Relaxed crystal structures

TaPd3 (I4/mmm), relaxed in r2SCAN:
{"group": "I4/mmm", "cell": {"a": 3.896, "c": 8.002}, "sites": [["Ta", "2a", 0, 0, 0], ["Pd", "2b", 0, 0, 0.5], ["Pd", "4d", 0, 0.5, 0.25]]}

HfPd3 (P63/mmc), relaxed in r2SCAN:
{"group": "P6_3/mmc", "cell": {"a": 5.615, "c": 4.618}, "sites": [["Hf", "2c", "1/3", "2/3", 0.25], ["Pd", "6h", 0.8349, 0.6698, 0.25]]}
